Relaxed structures: Fm-3m LiF(100) on R-3m CuAlO2(01-12)

2 cells of LiF(100) on 1 of CuAlO2(01-12), with [011] along [2-1-10]; the film is strained by +4.8% and +1.1% in the plane and −1.6% along its normal. The learned potential PET-MAD placed the film on the substrate, for up to three pairs of terminations. DFT then relaxed up to 6 Å on each side of the interface, with the rest of the substrate held and the rest of the film rigid, and the same atoms of each slab alone.

The interface (8 Al, 8 Cu, 18 F, 18 Li and 16 O atoms), relaxed in r2SCAN+rVV10:
68
Lattice="2.8343 0 0 0 5.8806 0 0 0 48" pbc="T T F"
O 1.416 2.818 6.54
Cu 1.417 1.032 7.029
Al 2.834 3.791 7.105
O 1.416 5.087 7.45
O 2.833 3.541 8.938
Cu 0.001 1.752 9.41
Al 1.416 4.711 9.38
O 2.834 5.853 9.888
O 1.417 4.255 11.236
Cu 1.417 2.466 11.745
Al 0 5.406 11.745
O 1.417 0.677 12.264
O 0 4.937 13.585
Al 1.417 0.208 14.103
Cu 0 3.148 14.103
O 0 1.36 14.621
O 1.417 5.62 15.943
Al 0 0.891 16.461
Cu 1.417 3.832 16.461
O 1.417 2.043 16.979
O 0 0.422 18.3
Al 1.417 1.574 18.818
Cu 0 4.515 18.818
O 0 2.728 19.332
O 1.417 1.117 20.671
Cu 1.417 5.201 21.131
Al 0 2.279 21.187
O 1.417 3.419 21.657
O 0 1.858 23.098
Cu 0 0.02 23.299
Al 1.417 3.092 23.534
O 0 4.177 23.931
F 1.417 2.576 25.472
Li 2.833 1.253 25.761
Li 2.834 4.499 25.759
F 1.417 5.774 25.945
Li 1.414 2.789 27.733
F 0 4.207 27.719
F 0 1.379 27.765
Li 1.417 5.758 27.785
Li 2.833 1.352 29.713
F 1.417 2.808 29.721
Li 2.832 4.255 29.706
F 1.417 5.737 29.703
F 2.834 1.337 31.668
Li 1.417 2.808 31.668
F 2.834 4.278 31.668
Li 1.417 5.748 31.668
Li 2.834 1.337 33.619
F 1.417 2.808 33.619
Li 2.834 4.278 33.619
F 1.417 5.748 33.619
F 2.834 1.337 35.57
Li 1.417 2.808 35.57
F 2.834 4.278 35.57
Li 1.417 5.748 35.57
Li 2.834 1.337 37.521
F 1.417 2.808 37.521
Li 2.834 4.278 37.521
F 1.417 5.748 37.521
F 0 1.335 39.475
Li 1.428 2.814 39.486
F 0 4.276 39.475
Li 1.428 5.754 39.486
Li 0.002 1.337 41.392
Li 0.002 4.277 41.392
F 1.421 2.806 41.471
F 1.421 5.747 41.471

The strained slab of Fm-3m LiF(100) alone (18 F and 18 Li atoms), relaxed in r2SCAN+rVV10:
36
Lattice="2.8343 0 0 0 5.8806 0 0 0 28.8" pbc="T T F"
Li 2.832 1.333 6.625
F 1.419 2.8 6.564
Li 2.832 4.272 6.623
F 1.419 5.74 6.565
F 0.001 1.331 8.544
Li 1.415 2.8 8.533
F 0.001 4.27 8.544
Li 1.415 5.739 8.531
Li 2.831 1.33 10.498
F 1.418 2.801 10.497
Li 2.831 4.27 10.498
F 1.418 5.741 10.497
F 2.833 1.331 12.453
Li 1.416 2.801 12.453
F 2.833 4.272 12.453
Li 1.416 5.742 12.453
Li 2.833 1.331 14.404
F 1.416 2.801 14.404
Li 2.833 4.272 14.404
F 1.416 5.742 14.404
F 2.833 1.331 16.355
Li 1.416 2.801 16.355
F 2.833 4.272 16.355
Li 1.416 5.742 16.355
Li 2.833 1.331 18.306
F 1.416 2.801 18.306
Li 2.833 4.272 18.306
F 1.416 5.742 18.306
F 2.834 1.329 20.26
Li 1.427 2.808 20.271
F 2.834 4.269 20.26
Li 1.427 5.748 20.271
Li 0.001 1.331 22.177
Li 0.001 4.271 22.177
F 1.42 2.8 22.256
F 1.42 5.74 22.256
